Relaxed surfaces of VTaO4 (I41md)

Miller indices refer to the conventional cell with roughly a = 6.6 Å, c = 6.1 Å. A slab's termination, or an adsorbate's site, needn't be the most stable one. Unless it was free, the lattice is the bulk crystal's, which may come from another functional.

A (100) slab (24 O, 6 Ta and 6 V atoms, net moment 12 μB), relaxed in RPBE:
36
Lattice="6.0821 0 0 0 6.7282 0 0 0 24.353" pbc="T T F"
O 4.594 0 7.519
O 1.49 0 7.552
V 0.074 0 8.581
O 3.093 2.082 8.581
O 6.004 2.068 8.591
O 3.093 4.647 8.581
O 6.004 4.66 8.591
Ta 3.141 0 8.702
V 1.489 3.364 8.858
Ta 4.597 3.364 8.983
O 1.504 0 10.136
O 4.468 0 10.139
O 1.5 3.364 10.767
O 4.585 3.364 10.858
Ta 1.574 0 12.176
V 4.521 0 12.176
O 2.975 1.353 12.176
O 6.073 1.373 12.176
Ta 0.159 3.364 12.176
V 2.974 3.364 12.176
O 2.975 5.376 12.176
O 6.073 5.355 12.176
O 4.585 3.364 13.495
O 1.5 3.364 13.586
O 1.504 0 14.217
O 4.468 0 14.214
Ta 4.597 3.364 15.37
V 1.489 3.364 15.495
Ta 3.141 0 15.651
V 0.074 0 15.772
O 3.093 2.082 15.772
O 6.004 2.068 15.762
O 3.093 4.647 15.772
O 6.004 4.66 15.762
O 1.49 0 16.801
O 4.594 0 16.834

A (100) slab with H added as an adsorbate (1 H, 24 O, 6 Ta and 6 V atoms, net moment 13 μB), relaxed in RPBE with the first 22 atoms held:
37
Lattice="6.0821 0 0 0 6.7282 0 0 0 24.353" pbc="T T F"
O 1.49 0 6.302
O 4.594 0 6.269
V 0.074 0 7.331
O 3.093 2.082 7.331
O 6.004 2.068 7.341
O 3.093 4.647 7.331
O 6.004 4.66 7.341
Ta 3.141 0 7.452
V 1.489 3.364 7.608
Ta 4.597 3.364 7.733
O 1.504 0 8.886
O 4.468 0 8.889
O 1.5 3.364 9.517
O 4.585 3.364 9.608
Ta 1.574 0 10.926
V 4.521 0 10.926
O 2.975 1.353 10.926
O 6.073 1.373 10.926
Ta 0.159 3.364 10.926
V 2.974 3.364 10.926
O 2.975 5.376 10.926
O 6.073 5.355 10.926
O 4.577 3.357 12.242
O 1.491 3.364 12.335
O 1.511 0.002 12.99
O 4.48 0.017 12.989
Ta 4.579 3.36 14.111
V 6.033 0 14.334
V 1.468 3.377 14.257
Ta 3.171 0 14.444
O 3.08 2.084 14.544
O 5.99 2.067 14.524
O 3.09 4.661 14.516
O 5.979 4.675 14.497
O 4.513 0.018 15.7
O 1.504 6.696 15.69
H 1.403 0.358 16.568

A (100) slab with H added as an adsorbate (1 H, 24 O, 6 Ta and 6 V atoms, net moment 13 μB), relaxed in RPBE with the first 22 atoms held:
37
Lattice="6.0821 0 0 0 6.7282 0 0 0 24.353" pbc="T T F"
O 1.49 0 6.302
O 4.594 0 6.269
V 0.074 0 7.331
O 3.093 2.082 7.331
O 6.004 2.068 7.341
O 3.093 4.647 7.331
O 6.004 4.66 7.341
Ta 3.141 0 7.452
V 1.489 3.364 7.608
Ta 4.597 3.364 7.733
O 1.504 0 8.886
O 4.468 0 8.889
O 1.5 3.364 9.517
O 4.585 3.364 9.608
Ta 1.574 0 10.926
V 4.521 0 10.926
O 2.975 1.353 10.926
O 6.073 1.373 10.926
Ta 0.159 3.364 10.926
V 2.974 3.364 10.926
O 2.975 5.376 10.926
O 6.073 5.355 10.926
O 4.574 3.37 12.239
O 1.483 3.367 12.346
O 1.533 6.713 12.986
O 4.506 6.72 13.026
Ta 4.562 3.357 14.108
V 5.949 0.006 14.336
V 1.448 3.362 14.286
Ta 2.877 0.002 14.463
O 3.091 2.049 14.539
O 5.966 2.059 14.508
O 3.095 4.662 14.573
O 5.951 4.656 14.552
O 1.434 6.71 15.614
O 4.466 0.037 15.803
H 4.589 6.063 16.459
